Relaxed crystal structures

Ta2W3Mo2 (R-3m), relaxed in r2SCAN:
{"group": "R-3m", "cell": {"a": 4.51, "c": 19.435}, "sites": [["Ta", "6c", 0, 0, 0.4266], ["W", "3a", 0, 0, 0], ["W", "6c", 0, 0, 0.1448], ["Mo", "6c", 0, 0, 0.2854]]}

Ta2W5Mo5 (C2/m), relaxed in r2SCAN:
{"group": "C2/m", "cell": {"a": 13.475, "b": 3.18, "c": 10.063, "beta": 116.5}, "sites": [["Ta", "4i", 0.4163, 0, 0.7501], ["W", "2a", 0, 0, 0], ["W", "4i", 0.0857, 0, 0.7502], ["W", "4i", 0.1674, 0, 0.503], ["Mo", "2d", 0, 0.5, 0.5], ["Mo", "4i", 0.2522, 0, 0.2502], ["Mo", "4i", 0.3332, 0, 0.0004]]}

VW4Mo4 (Fmmm), relaxed in r2SCAN:
{"group": "Fmmm", "cell": {"a": 4.442, "b": 9.422, "c": 13.316}, "sites": [["V", "4a", 0, 0, 0], ["W", "8h", 0, 0.334, 0], ["W", "8i", 0, 0, 0.3338], ["Mo", "16m", 0, 0.1664, 0.1656]]}

V4W5Mo2 (C2/m), relaxed in r2SCAN:
{"group": "C2/m", "cell": {"a": 27.793, "b": 4.359, "c": 2.707, "beta": 93.77}, "sites": [["V", "4i", 0.1815, 0, 0.457], ["V", "4i", 0.4558, 0, 0.6337], ["W", "2a", 0, 0, 0], ["W", "4i", 0.273, 0, 0.1837], ["W", "4i", 0.3642, 0, 0.9121], ["Mo", "4i", 0.0906, 0, 0.7268]]}

Nb2W3Mo2 (R-3m), relaxed in r2SCAN:
{"group": "R-3m", "cell": {"a": 4.517, "c": 19.381}, "sites": [["Nb", "6c", 0, 0, 0.4268], ["W", "3a", 0, 0, 0], ["W", "6c", 0, 0, 0.1441], ["Mo", "6c", 0, 0, 0.2853]]}
